Relaxed point defects in ScZnPO (R-3m)

Each is one defect in a periodic cell, named by the atoms that it adds and removes. Nearby atoms may have rearranged, and its site needn't be the most stable one. Unless it was free, the lattice is the bulk crystal's, which may come from another functional.

One P vacancy (O14P13Sc14Zn14, charge -3), loosely relaxed in r2SCAN:
55
Lattice="-9.3565 -3.2412 0 -7.4852 6.4824 0 -1.8713 -1.0804 -9.665" pbc="T T T"
Zn -9.404 -3.23 -8.773
Zn -14.834 -0.11 -8.753
Zn -11.193 -0.054 -8.72
Zn -7.447 0.17 -8.71
Zn -12.937 3.518 -8.682
Zn -9.56 3.604 -8.699
Zn -3.789 -1.37 -8.098
P -5.306 0.836 -8.084
P -9.406 1.294 -8.066
P -11.386 -2.279 -8.025
P -7.561 -2.08 -8.019
P -16.735 1.034 -8.008
P -13.044 1.228 -8.02
Sc -9.383 -1.081 -6.162
Sc -14.975 2.192 -6.151
Sc -11.234 2.301 -6.153
Sc -13.097 -1.086 -6.12
Sc -5.67 -1.066 -6.105
Sc -7.502 2.181 -6.121
Sc -9.337 5.411 -6.129
O -11.217 -0.037 -5.677
O -7.519 0.065 -5.69
O -5.653 3.22 -5.678
O -9.344 -3.22 -5.634
O -9.326 3.231 -5.625
O -13.117 3.267 -5.635
O -3.744 0.1 -5.528
O -9.315 -1.022 -4.103
O -13.136 -0.938 -4.07
O -7.494 2.138 -4.064
O -14.931 2.155 -4.092
O -11.248 2.162 -4.099
O -9.357 5.366 -4.084
O -5.725 -1.069 -4.048
Sc -9.391 -3.262 -3.552
Sc -11.233 -0.007 -3.608
Sc -7.518 0.012 -3.593
Sc -13.1 3.261 -3.568
Sc -5.635 3.264 -3.59
Sc -3.717 0.021 -3.515
Sc -9.368 3.271 -3.548
P -1.855 1.058 -1.926
P -7.483 4.347 -1.828
P -11.25 4.361 -1.825
P -7.521 -2.163 -1.669
P -9.363 1.063 -1.666
P -5.599 1.125 -1.679
P -13.056 1.054 -1.648
Zn -5.622 -1.06 -0.869
Zn -14.963 2.119 -0.859
Zn -7.499 2.232 -0.879
Zn -11.213 2.258 -0.858
Zn -9.49 -1.137 -0.784
Zn -3.612 2.071 -0.823
Zn -9.363 5.466 -0.813

One P vacancy (O14P13Sc14Zn14, charge +1), loosely relaxed in r2SCAN:
55
Lattice="-9.3565 -3.2412 0 -7.4852 6.4824 0 -1.8713 -1.0804 -9.665" pbc="T T T"
Zn -9.268 -3.262 -8.769
Zn -3.749 -0.429 -8.773
Zn -11.293 -0.085 -8.769
Zn -14.947 0.004 -8.799
Zn -7.527 0.111 -8.775
Zn -9.718 3.426 -8.782
Zn -12.725 3.504 -8.752
P -11.291 -2.305 -7.999
P -7.365 -2.104 -8.015
P -5.493 0.999 -8.001
P -13.07 1.235 -8.009
P -9.475 1.179 -8.007
P -7.61 4.248 -7.997
Sc -13.097 -1.113 -6.129
Sc -9.352 -1.089 -6.077
Sc -14.95 2.167 -6.121
Sc -7.51 2.176 -6.121
Sc -5.696 -1.021 -6.04
Sc -11.237 2.067 -6.047
Sc -9.279 5.435 -6.038
O -3.745 -0.132 -5.653
O -5.617 3.24 -5.664
O -12.988 3.32 -5.658
O -9.481 3.297 -5.655
O -9.295 -3.232 -5.623
O -11.229 -0.058 -5.622
O -7.528 0.038 -5.62
O -3.762 2.115 -4.085
O -14.901 2.171 -4.083
O -7.526 2.213 -4.085
O -9.351 -1.084 -4.038
O -5.672 -1.039 -4.017
O -11.245 2.101 -4.018
O -9.297 5.434 -4.033
Sc -3.75 -0.028 -3.568
Sc -13.085 3.247 -3.575
Sc -9.39 3.249 -3.565
Sc -5.611 3.221 -3.591
Sc -9.312 -3.233 -3.529
Sc -11.239 -0.04 -3.532
Sc -7.518 0.027 -3.52
P -7.461 -2.173 -1.668
P -13.096 1.073 -1.68
P -9.37 1.062 -1.679
P -5.622 1.109 -1.694
P -1.868 1.079 -1.708
P -11.226 4.337 -1.727
P -7.481 4.31 -1.71
Zn -9.351 5.403 -1.013
Zn -5.593 -1.049 -0.854
Zn -11.228 2.199 -0.856
Zn -9.354 -1.109 -0.841
Zn -14.983 2.137 -0.848
Zn -7.509 2.164 -0.849
Zn -3.723 2.152 -0.844

One P vacancy (O14P13Sc14Zn14, charge -1), loosely relaxed in r2SCAN:
55
Lattice="-9.3565 -3.2412 0 -7.4852 6.4824 0 -1.8713 -1.0804 -9.665" pbc="T T T"
Zn -9.255 -3.283 -8.784
Zn -11.302 -0.082 -8.781
Zn -14.955 -0.004 -8.831
Zn -7.512 0.138 -8.785
Zn -12.568 3.577 -8.57
Zn -3.733 -0.696 -8.439
Zn -9.974 3.574 -8.428
P -11.309 -2.332 -8.058
P -7.334 -2.105 -8.048
P -5.435 0.966 -8.036
P -9.489 1.224 -8.048
P -13.083 1.268 -8.026
P -7.666 4.213 -8.045
Sc -13.099 -1.095 -6.111
Sc -9.335 -1.091 -6.099
Sc -11.231 2.118 -6.051
Sc -14.965 2.18 -6.115
Sc -7.515 2.159 -6.115
Sc -9.325 5.416 -6.071
Sc -5.637 -1.032 -6.045
O -11.219 -0.095 -5.651
O -7.513 0.022 -5.677
O -5.673 3.271 -5.694
O -9.314 -3.229 -5.646
O -3.717 0.022 -5.589
O -9.366 3.204 -5.594
O -13.028 3.299 -5.627
O -13.168 -1.001 -4.085
O -9.302 -1.044 -4.078
O -7.465 2.11 -4.079
O -14.9 2.171 -4.099
O -9.327 5.397 -4.077
O -5.688 -1.024 -4.031
O -11.258 2.077 -4.034
Sc -11.244 -0.052 -3.557
Sc -7.501 0.016 -3.56
Sc -13.07 3.261 -3.556
Sc -5.65 3.261 -3.599
Sc -9.365 -3.274 -3.537
Sc -3.708 -0.003 -3.523
Sc -9.366 3.252 -3.531
P -1.852 1.062 -1.882
P -11.22 4.345 -1.862
P -7.51 4.32 -1.863
P -7.464 -2.191 -1.665
P -13.091 1.077 -1.65
P -9.369 1.057 -1.668
P -5.608 1.12 -1.656
Zn -9.4 -1.147 -0.871
Zn -5.558 -1.078 -0.883
Zn -15.054 2.087 -0.869
Zn -3.636 2.115 -0.869
Zn -7.514 2.235 -0.867
Zn -11.224 2.256 -0.885
Zn -9.352 5.414 -0.921

One P vacancy (O14P13Sc14Zn14, charge -2, atomic moments summing to 0.6 μB), loosely relaxed in r2SCAN:
55
Lattice="-9.3565 -3.2412 0 -7.4852 6.4824 0 -1.8713 -1.0804 -9.665" pbc="T T T"
Zn -9.332 -3.253 -8.775
Zn -11.263 -0.071 -8.769
Zn -14.891 -0.021 -8.792
Zn -7.5 0.152 -8.768
Zn -12.702 3.585 -8.611
Zn -9.835 3.597 -8.493
Zn -3.744 -0.914 -8.283
P -5.397 0.927 -8.059
P -9.467 1.263 -8.056
P -11.359 -2.312 -8.048
P -7.449 -2.096 -8.027
P -13.054 1.272 -8.021
P -7.526 4.243 -8.019
Sc -14.985 2.169 -6.154
Sc -13.098 -1.094 -6.117
Sc -9.349 -1.095 -6.135
Sc -5.646 -1.05 -6.081
Sc -11.23 2.163 -6.078
Sc -7.509 2.162 -6.12
Sc -9.322 5.408 -6.1
O -11.216 -0.075 -5.665
O -7.513 0.033 -5.687
O -5.669 3.242 -5.687
O -9.334 -3.23 -5.641
O -3.725 0.055 -5.569
O -9.36 3.205 -5.602
O -13.031 3.296 -5.631
O -13.156 -0.97 -4.082
O -9.301 -1.044 -4.092
O -11.256 2.092 -4.053
O -7.475 2.116 -4.075
O -14.903 2.162 -4.112
O -9.343 5.377 -4.081
O -5.697 -1.037 -4.041
Sc -11.24 -0.045 -3.577
Sc -7.506 0.011 -3.577
Sc -13.079 3.254 -3.564
Sc -5.638 3.271 -3.598
Sc -9.376 -3.266 -3.543
Sc -3.716 -0.006 -3.525
Sc -9.363 3.262 -3.534
P -1.858 1.058 -1.909
P -7.497 4.331 -1.853
P -11.229 4.349 -1.847
P -7.485 -2.186 -1.667
P -9.369 1.053 -1.667
P -5.604 1.12 -1.661
P -13.077 1.071 -1.644
Zn -5.58 -1.079 -0.869
Zn -7.512 2.237 -0.877
Zn -11.217 2.257 -0.877
Zn -9.348 5.434 -0.879
Zn -9.439 -1.156 -0.837
Zn -15.022 2.094 -0.845
Zn -3.625 2.101 -0.849

One Zn vacancy (O14P14Sc14Zn13, charge -2), loosely relaxed in r2SCAN:
55
Lattice="-9.3565 -3.2412 0 -7.4852 6.4824 0 -1.8713 -1.0804 -9.665" pbc="T T T"
Zn -3.742 -0.172 -8.953
Zn -12.975 3.324 -8.94
Zn -9.504 3.312 -8.949
Zn -9.344 -3.251 -8.787
Zn -14.967 0.005 -8.793
Zn -11.243 -0.016 -8.786
Zn -7.495 0.015 -8.782
P -11.265 -2.193 -7.999
P -7.453 -2.17 -7.987
P -13.103 1.136 -7.984
P -9.374 1.119 -7.991
P -5.563 1.06 -8.002
P -7.532 4.286 -8
P -11.234 4.316 -7.81
Sc -13.097 -1.074 -6.084
Sc -9.353 -1.089 -6.11
Sc -5.574 -1.088 -6.103
Sc -14.965 2.177 -6.084
Sc -11.219 2.188 -6.09
Sc -7.486 2.167 -6.104
Sc -9.38 5.391 -6.129
O -9.343 -3.236 -5.624
O -11.221 -0.034 -5.611
O -7.488 -0.001 -5.633
O -3.747 0.042 -5.588
O -13.121 3.222 -5.572
O -9.311 3.209 -5.588
O -5.627 3.243 -5.617
O -9.362 5.401 -4.095
O -13.107 -1.053 -4.027
O -9.339 -1.076 -4.049
O -5.618 -1.074 -4.043
O -14.995 2.147 -4.027
O -7.463 2.135 -4.037
O -11.219 2.169 -4.036
Sc -7.481 -0.014 -3.569
Sc -9.391 -3.276 -3.53
Sc -11.231 -0.045 -3.52
Sc -3.711 -0.006 -3.508
Sc -13.066 3.249 -3.501
Sc -9.355 3.254 -3.51
Sc -5.65 3.257 -3.519
P -7.472 -2.173 -1.68
P -1.861 0.989 -1.724
P -13.087 1.08 -1.679
P -9.353 1.073 -1.683
P -5.611 1.074 -1.671
P -11.142 4.376 -1.705
P -7.569 4.355 -1.712
Zn -9.39 -1.104 -0.899
Zn -5.572 -1.114 -0.889
Zn -15.015 2.118 -0.9
Zn -3.687 2.138 -0.898
Zn -11.228 2.225 -0.892
Zn -7.478 2.203 -0.893

One interstitial O atom (O15P14Sc14Zn14, charge -2), loosely relaxed in r2SCAN:
57
Lattice="-9.3565 -3.2412 0 -7.4852 6.4824 0 -1.8713 -1.0804 -9.665" pbc="T T T"
Zn -3.753 0.023 -8.866
Zn -9.357 3.216 -8.853
Zn -9.329 -3.252 -8.834
Zn -14.99 0.009 -8.782
Zn -11.241 -0.038 -8.829
Zn -7.5 0.038 -8.831
Zn -13.116 3.233 -8.812
P -11.22 -2.203 -8.024
P -7.473 -2.127 -8.021
P -16.883 1.088 -7.967
P -13.085 1.089 -7.98
P -9.4 1.082 -7.994
P -5.612 1.069 -7.977
P -11.235 4.333 -8.043
Sc -5.432 -1.171 -6.058
Sc -9.352 -1.075 -6.11
Sc -13.077 -1.015 -6.095
Sc -15.039 2.147 -6.103
Sc -7.44 2.111 -6.101
Sc -11.229 2.401 -6.066
Sc -9.535 5.302 -6.051
O -9.255 -3.168 -5.651
O -11.212 -0.133 -5.655
O -7.574 0.035 -5.654
O -3.723 0.178 -5.67
O -9.218 3.138 -5.676
O -13.268 3.177 -5.681
O -5.618 3.239 -5.653
O -11.224 4.326 -4.884
O -9.353 -1.074 -4.036
O -13.128 -0.997 -4.04
O -5.758 -0.977 -4.037
O -11.261 1.981 -4.047
O -15.007 2.109 -4.041
O -7.428 2.154 -4.045
O -9.184 5.478 -4.036
Sc -12.968 3.314 -3.651
Sc -9.274 -3.221 -3.603
Sc -3.753 -0.203 -3.64
Sc -11.254 -0.076 -3.61
Sc -7.538 0.058 -3.604
Sc -5.617 3.235 -3.585
Sc -9.52 3.323 -3.648
P -7.447 -2.166 -1.731
P -13.11 1.117 -1.673
P -9.369 1.088 -1.724
P -5.583 1.09 -1.715
P -1.883 1.078 -1.72
P -11.229 4.308 -1.69
P -7.493 4.295 -1.693
Zn -9.335 -1.089 -0.905
Zn -5.613 -1.048 -0.859
Zn -7.486 2.128 -0.873
Zn -14.994 2.175 -0.861
Zn -3.735 2.194 -0.868
Zn -9.348 5.41 -0.912
Zn -11.225 2.142 -0.836

One interstitial P atom (O14P15Sc14Zn14, charge +1), loosely relaxed in r2SCAN:
57
Lattice="-9.3565 -3.2412 0 -7.4852 6.4824 0 -1.8713 -1.0804 -9.665" pbc="T T T"
Zn -14.86 -0.061 -8.889
Zn -3.766 0.009 -8.872
Zn -9.447 -3.302 -8.803
Zn -11.217 -0.11 -8.773
Zn -7.522 0.008 -8.82
Zn -13.118 3.29 -8.825
Zn -9.336 3.289 -8.736
P -7.56 -2.174 -8.097
P -13.054 1.092 -8.068
P -16.707 0.994 -8.007
P -5.636 1.035 -8.02
P -9.39 1.075 -8.005
P -11.268 4.397 -7.874
P -11.288 -2.253 -7.814
Sc -6.105 -1.309 -6.07
Sc -13.126 -0.98 -6.12
Sc -9.454 -1.034 -6.119
Sc -14.871 2.038 -6.129
Sc -11.197 2.135 -6.118
Sc -7.453 2.091 -6.103
Sc -8.701 5.26 -6.114
P -3.638 -1.268 -5.818
O -9.014 -3.126 -5.651
O -13.149 2.998 -5.684
O -9.241 3.126 -5.68
O -11.273 0.045 -5.643
O -7.685 0.051 -5.639
O -5.582 3.195 -5.625
O -4.319 0.211 -5.485
O -6.237 -1.431 -4.07
O -11.154 2.163 -4.065
O -8.813 5.262 -4.078
O -9.461 -1.07 -4.041
O -13.05 -1.007 -4.031
O -14.936 2.054 -4.006
O -7.448 2.171 -4.024
Sc -9.158 -3.225 -3.568
Sc -11.221 0.057 -3.561
Sc -13.093 3.147 -3.614
Sc -9.279 3.251 -3.627
Sc -7.646 -0.032 -3.55
Sc -5.625 3.23 -3.541
Sc -3.791 0.288 -3.292
P -5.651 1.087 -1.762
P -11.226 4.375 -1.818
P -13.056 1.071 -1.719
P -9.366 1.065 -1.675
P -1.883 1.111 -1.69
P -7.528 -2.165 -1.577
P -7.448 4.313 -1.536
Zn -9.346 5.419 -1.044
Zn -5.616 -1.078 -0.922
Zn -14.896 2.144 -0.867
Zn -11.207 2.223 -0.908
Zn -9.369 -1.064 -0.802
Zn -7.529 2.148 -0.808
Zn -3.793 2.165 -0.818

One interstitial P atom (O14P15Sc14Zn14, charge +3), relaxed in r2SCAN:
57
Lattice="-9.3565 -3.2412 0 -7.4852 6.4824 0 -1.8713 -1.0804 -9.665" pbc="T T T"
Zn -9.059 -3.053 -8.881
Zn -11.317 -0.083 -8.934
Zn -14.998 0.118 -8.944
Zn -4.078 0.134 -8.905
Zn -9.345 2.916 -8.898
Zn -12.999 3.166 -8.94
Zn -7.481 0.009 -8.814
P -9.347 5.429 -8.724
P -13.103 1.066 -7.975
P -11.196 4.405 -7.969
P -11.197 -2.268 -7.899
P -7.248 -2.133 -7.944
P -9.446 0.897 -7.924
P -16.926 1.14 -7.928
P -5.743 1.272 -7.924
Sc -13.127 -1.062 -6.061
Sc -11.232 2.142 -6.059
Sc -9.325 -1.1 -6.023
Sc -5.602 -1.039 -6.029
Sc -14.944 2.192 -6.038
Sc -7.519 2.157 -6.036
Sc -9.343 5.414 -5.895
O -9.334 -3.246 -5.596
O -11.245 -0.061 -5.623
O -7.488 0.001 -5.587
O -3.718 -0.005 -5.591
O -13.054 3.247 -5.602
O -9.378 3.265 -5.6
O -5.651 3.294 -5.61
O -13.146 -1.062 -4.03
O -9.353 -1.106 -3.993
O -5.605 -1.056 -4.013
O -11.214 2.116 -4.038
O -14.968 2.206 -4.001
O -7.501 2.163 -4.015
O -9.31 5.431 -3.919
Sc -11.257 -0.018 -3.571
Sc -13.065 3.246 -3.556
Sc -5.63 3.25 -3.56
Sc -9.326 -3.228 -3.534
Sc -7.471 0.006 -3.536
Sc -3.777 0.031 -3.524
Sc -9.366 3.202 -3.53
P -13.081 1.12 -1.739
P -9.389 1.069 -1.719
P -5.608 1.087 -1.707
P -1.944 1.119 -1.656
P -11.206 4.284 -1.744
P -7.405 -2.109 -1.648
P -7.476 4.244 -1.643
Zn -9.354 -1.099 -1.047
Zn -14.97 2.177 -1.041
Zn -9.355 5.404 -1.03
Zn -5.486 -1.029 -0.896
Zn -7.501 2.041 -0.901
Zn -11.227 2.158 -0.879
Zn -3.835 2.257 -0.911

One interstitial P atom (O14P15Sc14Zn14, charge -1), loosely relaxed in r2SCAN:
57
Lattice="-9.3565 -3.2412 0 -7.4852 6.4824 0 -1.8713 -1.0804 -9.665" pbc="T T T"
Zn -9.412 -3.213 -8.899
Zn -7.477 -0.019 -8.865
Zn -3.784 0.001 -8.876
Zn -13.189 3.25 -8.949
Zn -15.031 0.098 -8.843
Zn -9.487 3.138 -8.847
Zn -11.309 0.025 -8.676
P -7.647 4.318 -8.205
P -7.534 -2.168 -8.07
P -5.632 1.128 -8.091
P -11.33 4.306 -8.053
P -11.302 -2.189 -8.01
P -9.353 1.024 -7.911
P -13.196 1.222 -7.807
Sc -9.407 -1.131 -6.131
Sc -5.496 -1.074 -6.143
Sc -13.113 -0.957 -6.096
Sc -15.744 1.782 -6.069
Sc -7.466 1.912 -6.119
Sc -10.833 2.281 -6.058
Sc -9.686 5.382 -6.038
P -13.37 2.293 -5.919
O -9.618 -3.167 -5.675
O -11.195 -0.095 -5.665
O -7.473 -0.144 -5.679
O -3.845 0.225 -5.672
O -5.767 2.967 -5.681
O -8.964 3.331 -5.669
O -11.313 4.207 -5.151
O -9.382 -1.039 -4.057
O -5.662 -1.005 -4.058
O -15.849 1.692 -4.088
O -13.127 -1.005 -4.036
O -10.787 2.008 -4
O -7.542 1.963 -4.005
O -9.433 5.526 -3.987
Sc -12.522 3.445 -3.717
Sc -9.539 -3.205 -3.582
Sc -7.513 -0.106 -3.602
Sc -11.231 -0.017 -3.624
Sc -3.798 0.05 -3.608
Sc -5.726 3.11 -3.597
Sc -9.187 3.314 -3.602
P -7.504 -2.183 -1.853
P -13.121 1.148 -1.815
P -5.63 1.089 -1.721
P -1.915 1.12 -1.733
P -11.198 4.397 -1.719
P -7.556 4.252 -1.608
P -9.394 1.077 -1.465
Zn -11.273 2.22 -1.055
Zn -15.024 2.172 -1.024
Zn -9.357 -1.128 -0.87
Zn -5.696 -1.087 -0.917
Zn -3.771 2.24 -0.919
Zn -9.339 5.477 -0.853
Zn -7.486 2.108 -0.806

One interstitial P atom (O14P15Sc14Zn14, charge -3), loosely relaxed in r2SCAN:
57
Lattice="-9.3565 -3.2412 0 -7.4852 6.4824 0 -1.8713 -1.0804 -9.665" pbc="T T T"
Zn -14.943 0.041 -8.988
Zn -9.307 -3.226 -8.763
Zn -11.234 -0.052 -8.769
Zn -7.501 -0.034 -8.825
Zn -12.913 3.327 -8.778
Zn -9.553 3.337 -8.808
Zn -3.788 -0.188 -8.721
P -16.854 1.027 -8.131
P -13.116 1.101 -8.103
P -5.613 1.125 -8.122
P -9.369 1.137 -8.012
P -11.275 -2.221 -7.899
P -7.404 -2.184 -7.936
P -11.233 4.308 -7.44
Sc -9.358 -1.082 -6.14
Sc -13.188 -0.968 -6.091
Sc -5.808 -0.906 -6.089
Sc -11.317 1.917 -6.102
Sc -15.031 2.017 -6.097
Sc -7.309 2.174 -6.087
Sc -9.095 5.464 -6.071
O -9.13 -3.154 -5.708
O -11.267 -0.23 -5.718
O -7.69 0.158 -5.722
O -5.603 3.244 -5.652
O -4.787 0.613 -5.319
O -13.133 2.089 -5.326
O -8.323 3.803 -5.336
P -11.229 4.323 -4.88
O -6.626 -1.632 -4.364
O -1.861 0.068 -4.364
O -10.211 1.577 -4.39
O -9.367 -1.079 -4.024
O -13.054 -0.829 -3.972
O -7.271 2.01 -3.954
O -15.23 2.064 -3.962
Sc -9.325 -3.097 -3.595
Sc -11.132 -0.079 -3.614
Sc -7.638 -0.02 -3.606
Sc -3.683 0.279 -3.629
Sc -9.141 3.053 -3.633
Sc -13.396 3.167 -3.636
Sc -5.601 3.249 -3.55
P -11.236 4.32 -2.556
P -13.035 1.169 -1.785
P -5.578 0.993 -1.676
P -7.607 4.348 -1.68
P -7.429 -2.073 -1.551
P -9.39 1.054 -1.569
P -1.863 0.997 -1.543
Zn -11.175 2.454 -0.983
Zn -9.695 5.231 -0.952
Zn -5.297 -1.225 -0.919
Zn -15.021 2.171 -0.939
Zn -7.456 2.157 -0.881
Zn -3.728 2.227 -0.935
Zn -9.384 -1.122 -0.719

One interstitial P atom (O14P15Sc14Zn14, charge +2, atomic moments summing to 0.6 μB), relaxed in r2SCAN:
57
Lattice="-9.3565 -3.2412 0 -7.4852 6.4824 0 -1.8713 -1.0804 -9.665" pbc="T T T"
Zn -9.146 -3.037 -8.903
Zn -11.25 -0.014 -8.942
Zn -14.937 0.061 -8.93
Zn -4.022 0.124 -8.885
Zn -9.336 2.983 -8.896
Zn -13.091 3.157 -8.93
Zn -7.479 -0.006 -8.825
P -9.343 5.435 -8.553
P -13.073 1.049 -7.977
P -16.821 1.122 -7.965
P -11.277 4.336 -7.991
P -11.256 -2.154 -7.927
P -7.335 -2.145 -7.936
P -9.391 0.959 -7.918
P -5.732 1.214 -7.918
Sc -13.114 -1.066 -6.076
Sc -5.607 -1.058 -6.052
Sc -11.232 2.152 -6.078
Sc -7.504 2.166 -6.056
Sc -9.345 -1.095 -6.043
Sc -14.958 2.183 -6.049
Sc -9.343 5.406 -5.914
O -9.359 -3.251 -5.599
O -11.241 -0.029 -5.615
O -7.495 -0.005 -5.596
O -3.715 -0.027 -5.6
O -13.077 3.233 -5.605
O -9.36 3.279 -5.606
O -5.629 3.282 -5.61
O -13.133 -1.078 -4.037
O -9.362 -1.104 -4.006
O -5.611 -1.062 -4.025
O -11.21 2.141 -4.046
O -14.979 2.197 -4.008
O -7.488 2.163 -4.025
O -9.323 5.428 -3.913
Sc -11.254 -0.01 -3.57
Sc -7.478 0.001 -3.553
Sc -13.073 3.243 -3.562
Sc -5.625 3.246 -3.563
Sc -9.34 -3.232 -3.528
Sc -3.768 0.02 -3.534
Sc -9.358 3.211 -3.533
P -7.437 -2.12 -1.667
P -13.078 1.103 -1.748
P -9.36 1.08 -1.736
P -5.607 1.078 -1.703
P -1.93 1.1 -1.66
P -11.213 4.284 -1.744
P -7.467 4.279 -1.657
Zn -9.372 -1.082 -0.994
Zn -14.948 2.176 -0.964
Zn -9.361 5.392 -0.953
Zn -5.517 -1.053 -0.905
Zn -11.214 2.146 -0.896
Zn -7.482 2.089 -0.902
Zn -3.813 2.23 -0.908

One interstitial Sc atom (O14P14Sc15Zn14, charge +3), relaxed in r2SCAN:
57
Lattice="-9.3565 -3.2412 0 -7.4852 6.4824 0 -1.8713 -1.0804 -9.665" pbc="T T T"
Sc -11.224 -4.315 -9.642
Zn -14.945 0.034 -8.831
Zn -11.27 0.007 -8.84
Zn -7.483 0.005 -8.831
Zn -13.095 3.194 -8.839
Zn -9.178 -3.087 -8.571
Zn -3.967 0.099 -8.587
Zn -9.328 3.016 -8.562
P -11.217 4.311 -8.064
P -11.261 -2.164 -8.04
P -16.836 1.117 -8.042
P -7.34 -2.097 -7.891
P -9.377 0.927 -7.889
P -13.1 1.077 -7.932
P -5.745 1.186 -7.882
Sc -13.1 -1.068 -6.076
Sc -11.243 2.145 -6.092
Sc -14.936 2.157 -6.067
Sc -9.334 -1.071 -6.04
Sc -5.629 -1.062 -6.039
Sc -7.482 2.182 -6.038
Sc -9.36 5.418 -6.026
O -9.37 -3.258 -5.639
O -11.223 -0.048 -5.616
O -7.5 0.026 -5.56
O -3.733 -0.037 -5.614
O -13.068 3.242 -5.613
O -9.36 3.288 -5.64
O -5.612 3.28 -5.59
O -11.212 2.142 -4.065
O -13.101 -1.111 -4.031
O -9.353 -1.119 -3.985
O -5.64 -1.072 -4.008
O -14.975 2.203 -4.003
O -7.488 2.213 -4.007
O -9.34 5.425 -3.984
Sc -9.351 -3.25 -3.602
Sc -11.229 -0.01 -3.586
Sc -3.773 0.008 -3.551
Sc -13.08 3.231 -3.581
Sc -9.377 3.241 -3.585
Sc -7.468 0.024 -3.534
Sc -5.609 3.234 -3.546
P -12.967 0.988 -1.741
P -5.611 1.09 -1.692
P -9.334 1.242 -1.736
P -11.371 4.261 -1.732
P -7.492 -2.143 -1.559
P -1.876 1.053 -1.577
P -7.451 4.33 -1.579
Zn -9.382 -0.85 -1.078
Zn -9.533 5.257 -1.065
Zn -14.749 2.074 -1.045
Zn -5.613 -1.027 -0.787
Zn -3.77 2.14 -0.795
Zn -11.225 2.161 -0.791
Zn -7.442 2.155 -0.781

One interstitial Sc atom (O14P14Sc15Zn14, charge +2, atomic moments summing to 0.7 μB), loosely relaxed in r2SCAN:
57
Lattice="-9.3565 -3.2412 0 -7.4852 6.4824 0 -1.8713 -1.0804 -9.665" pbc="T T T"
Sc -1.87 -1.075 -9.644
Zn -14.938 0.035 -8.83
Zn -11.255 -0.025 -8.84
Zn -7.488 0.013 -8.829
Zn -13.094 3.193 -8.836
Zn -9.172 -3.118 -8.565
Zn -3.968 0.063 -8.586
Zn -9.335 3.058 -8.551
P -11.256 -2.185 -8.018
P -16.814 1.101 -8.006
P -11.248 4.3 -8.009
P -7.348 -2.095 -7.9
P -9.379 0.949 -7.9
P -13.081 1.069 -7.939
P -5.736 1.182 -7.889
Sc -13.09 -1.074 -6.078
Sc -9.343 -1.074 -6.051
Sc -14.939 2.146 -6.074
Sc -11.243 2.16 -6.09
Sc -5.618 -1.068 -6.049
Sc -7.481 2.181 -6.042
Sc -9.361 5.413 -6.027
O -9.363 -3.257 -5.636
O -11.227 -0.039 -5.618
O -7.498 0.018 -5.568
O -3.735 -0.024 -5.612
O -13.083 3.236 -5.609
O -9.353 3.279 -5.622
O -5.608 3.27 -5.59
O -11.214 2.149 -4.057
O -13.105 -1.101 -4.032
O -9.359 -1.111 -4.001
O -5.628 -1.068 -4.012
O -14.977 2.192 -4.007
O -7.484 2.206 -4.005
O -9.349 5.424 -3.987
Sc -9.351 -3.245 -3.598
Sc -11.232 -0.012 -3.582
Sc -13.092 3.235 -3.572
Sc -9.368 3.242 -3.572
Sc -7.467 0.009 -3.537
Sc -3.773 0.021 -3.546
Sc -5.621 3.241 -3.545
P -12.976 0.988 -1.735
P -5.629 1.098 -1.686
P -9.332 1.219 -1.727
P -11.361 4.262 -1.725
P -7.461 -2.133 -1.613
P -1.897 1.069 -1.615
P -7.455 4.352 -1.604
Zn -9.371 -0.89 -1.088
Zn -9.538 5.29 -1.061
Zn -14.744 2.107 -1.037
Zn -5.615 -1.025 -0.79
Zn -3.775 2.137 -0.795
Zn -11.22 2.153 -0.795
Zn -7.456 2.189 -0.785

O in place of one P atom (O15P13Sc14Zn14, charge +1), loosely relaxed in r2SCAN:
56
Lattice="-9.3565 -3.2412 0 -7.4852 6.4824 0 -1.8713 -1.0804 -9.665" pbc="T T T"
Zn -9.289 -3.239 -8.771
Zn -3.739 -0.257 -8.77
Zn -11.277 -0.07 -8.772
Zn -14.977 -0.006 -8.786
Zn -7.526 0.082 -8.777
Zn -12.897 3.372 -8.781
Zn -9.573 3.364 -8.775
O -11.239 4.314 -8.213
P -11.252 -2.254 -7.964
P -7.403 -2.114 -7.989
P -5.555 1.033 -7.965
P -9.44 1.145 -7.976
P -13.097 1.161 -7.983
P -7.556 4.299 -7.967
Sc -13.096 -1.073 -6.131
Sc -9.355 -1.068 -6.1
Sc -5.663 -1.044 -6.057
Sc -11.238 2.121 -6.062
Sc -14.964 2.17 -6.125
Sc -7.48 2.165 -6.129
Sc -9.301 5.434 -6.039
O -3.741 -0.131 -5.657
O -13.001 3.308 -5.654
O -9.473 3.307 -5.656
O -9.314 -3.233 -5.616
O -11.237 -0.014 -5.615
O -7.508 0.02 -5.609
O -5.608 3.24 -5.633
O -13.107 -1.132 -4.081
O -14.918 2.184 -4.077
O -7.533 2.208 -4.083
O -9.367 -1.081 -4.045
O -5.649 -1.047 -4.024
O -11.233 2.126 -4.027
O -9.312 5.436 -4.006
Sc -9.294 -3.213 -3.552
Sc -3.779 -0.009 -3.585
Sc -13.083 3.245 -3.565
Sc -9.378 3.223 -3.583
Sc -5.616 3.237 -3.569
Sc -11.24 -0.03 -3.542
Sc -7.515 0.02 -3.531
P -7.459 -2.162 -1.682
P -13.096 1.074 -1.689
P -9.36 1.069 -1.682
P -5.622 1.108 -1.702
P -1.864 1.115 -1.652
P -11.251 4.309 -1.693
P -7.447 4.31 -1.673
Zn -9.35 5.402 -1.29
Zn -9.322 -1.095 -0.826
Zn -5.602 -1.036 -0.843
Zn -14.953 2.168 -0.83
Zn -11.228 2.157 -0.842
Zn -7.508 2.16 -0.828
Zn -3.752 2.163 -0.825
